Relaxed surfaces of PdBe2Se3 (P42/mmc)

Miller indices refer to the conventional cell with roughly a = 3.7 Å, c = 16.6 Å. A slab's termination, or an adsorbate's site, needn't be the most stable one. Unless it was free, the lattice is the bulk crystal's, which may come from another functional.

A (101) slab (12 Be, 6 Pd and 18 Se atoms), relaxed in r2SCAN:
36
Lattice="3.6746 0 0 0 17.0228 0 0 0 24.3404" pbc="T T F"
Se 0 9.588 7.017
Se 1.837 3.653 7.666
Be 1.837 10.433 7.769
Be 0 2.542 8.005
Se 0 14.584 8.007
Pd 0 7.772 8.633
Pd 1.837 16.1 8.662
Se 0 0.669 9.055
Se 1.837 11.789 9.443
Be 0 13.131 9.607
Be 1.837 4.497 9.716
Se 0 5.738 10.01
Se 0 8.905 10.741
Be 1.837 10.183 10.961
Be 0 1.548 11.079
Se 1.837 2.874 11.313
Se 0 13.864 11.713
Pd 0 6.925 12.17
Pd 1.837 15.436 12.17
Se 0 17.009 12.627
Se 1.837 10.976 13.027
Be 0 12.302 13.261
Be 1.837 3.667 13.379
Se 0 4.945 13.599
Se 0 8.112 14.33
Be 1.837 9.353 14.624
Be 0 0.719 14.733
Se 1.837 2.061 14.897
Se 0 13.18 15.286
Pd 0 6.078 15.707
Pd 1.837 14.773 15.678
Be 0 11.308 16.335
Se 0 16.289 16.333
Be 1.837 3.417 16.571
Se 1.837 10.197 16.674
Se 0 4.262 17.324

A (116) slab (24 Be, 12 Pd and 36 Se atoms), relaxed in r2SCAN:
72
Lattice="5.1967 0 0 0 22.7887 0 0 0 24.0904" pbc="T T F"
Se 5.191 4.969 7.07
Se 2.604 16.364 7.07
Se 5.108 1.272 7.227
Se 2.687 12.666 7.227
Se 2.674 9.005 7.393
Se 5.121 20.4 7.393
Pd 1.433 6.911 7.514
Pd 1.166 18.305 7.514
Be 0.868 3.14 7.763
Be 1.681 10.856 7.819
Be 1.73 14.534 7.763
Be 0.917 22.25 7.819
Se 2.619 3.118 9.013
Se 5.176 14.512 9.013
Be 3.882 1.299 9.079
Be 3.913 12.693 9.079
Pd 3.904 5.215 9.177
Be 3.904 9.058 9.191
Se 0.025 10.879 9.223
Pd 3.891 16.61 9.177
Be 3.892 20.453 9.191
Se 2.574 22.273 9.223
Se 0.018 7.249 9.383
Se 2.581 18.643 9.383
Se 5.166 1.33 10.925
Se 2.629 12.724 10.925
Pd 1.318 3.389 11.093
Se 2.645 9.088 11.091
Be 1.333 10.927 11.053
Pd 1.28 14.783 11.093
Se 5.15 20.482 11.091
Be 1.266 22.322 11.053
Be 1.343 7.269 11.178
Be 1.255 18.663 11.178
Se 2.624 5.47 11.26
Se 5.171 16.864 11.26
Se 0.026 10.938 12.83
Se 2.572 22.332 12.83
Be 3.942 9.138 12.912
Be 3.853 20.533 12.912
Pd 3.879 1.624 12.997
Be 3.931 5.48 13.038
Se 0.046 7.319 13
Pd 3.916 13.018 12.997
Be 3.864 16.874 13.038
Se 2.552 18.714 13
Se 0.031 3.683 13.165
Se 2.568 15.077 13.165
Se 2.616 9.159 14.708
Se 5.179 20.553 14.708
Se 2.623 5.529 14.868
Be 1.305 7.349 14.899
Pd 1.305 11.192 14.913
Se 5.172 16.923 14.868
Be 1.293 18.743 14.899
Pd 1.293 22.586 14.913
Be 1.315 3.714 15.011
Be 1.284 15.108 15.011
Se 2.577 1.895 15.077
Se 0.021 13.289 15.077
Be 4.328 1.873 16.328
Be 4.279 5.552 16.271
Be 3.467 13.267 16.328
Be 3.516 16.946 16.271
Pd 4.031 9.497 16.576
Pd 3.764 20.891 16.576
Se 0.075 7.402 16.698
Se 2.523 18.796 16.698
Se 0.089 3.741 16.863
Se 2.51 15.135 16.863
Se 0.006 0.044 17.02
Se 2.593 11.438 17.02

A (100) slab (12 Be, 6 Pd and 18 Se atoms), relaxed in r2SCAN with the first 12 atoms held:
36
Lattice="3.6746 0 0 0 16.6215 0 0 0 23.4665" pbc="T T F"
Pd 1.837 0 10.815
Se 0 1.63 10.815
Be 1.837 5.442 10.815
Se 0 6.681 10.815
Se 0 9.94 10.815
Be 1.837 11.179 10.815
Se 0 14.992 10.815
Be 0 2.868 12.652
Se 1.837 4.155 12.652
Pd 0 8.311 12.652
Se 1.837 12.466 12.652
Be 0 13.753 12.652
Se 0 6.677 7.014
Se 0 9.944 7.014
Se 0 1.634 7.121
Se 0 14.987 7.121
Pd 1.837 0 7.544
Be 1.837 5.799 7.685
Be 1.837 10.822 7.685
Be 0 2.824 8.931
Pd 0 8.311 8.887
Be 0 13.797 8.931
Se 1.837 4.112 9.031
Se 1.837 12.509 9.031
Pd 1.837 0 14.496
Se 0 1.62 14.511
Be 1.837 5.406 14.542
Se 0 6.645 14.46
Se 0 9.976 14.46
Be 1.837 11.215 14.542
Se 0 15.002 14.511
Be 0 3.239 15.937
Be 0 13.383 15.937
Pd 0 8.311 16.2
Se 1.837 4.23 16.466
Se 1.837 12.391 16.466

A (001) slab (8 Be, 4 Pd and 12 Se atoms), relaxed in r2SCAN with the first 12 atoms held:
24
Lattice="5.1967 0 0 0 5.1967 0 0 0 30.9015" pbc="T T F"
Pd 3.898 1.299 12.582
Pd 1.299 3.898 12.582
Se 0 0 14.212
Se 2.598 2.598 14.212
Be 1.299 1.299 15.451
Be 3.898 3.898 15.451
Se 2.598 0 16.738
Se 0 2.598 16.738
Be 3.898 1.299 18.025
Be 1.299 3.898 18.025
Se 0 0 19.263
Se 2.598 2.598 19.263
Be 3.898 1.299 8.336
Se 0.113 2.712 8.353
Se 2.485 5.083 8.353
Be 1.299 1.299 9.695
Be 3.898 3.898 9.695
Se 5.192 0.005 10.954
Se 2.603 2.594 10.954
Pd 1.299 1.299 20.899
Pd 3.898 3.898 20.899
Be 1.299 3.898 22.226
Se 5.089 0.107 22.579
Se 2.706 2.491 22.579
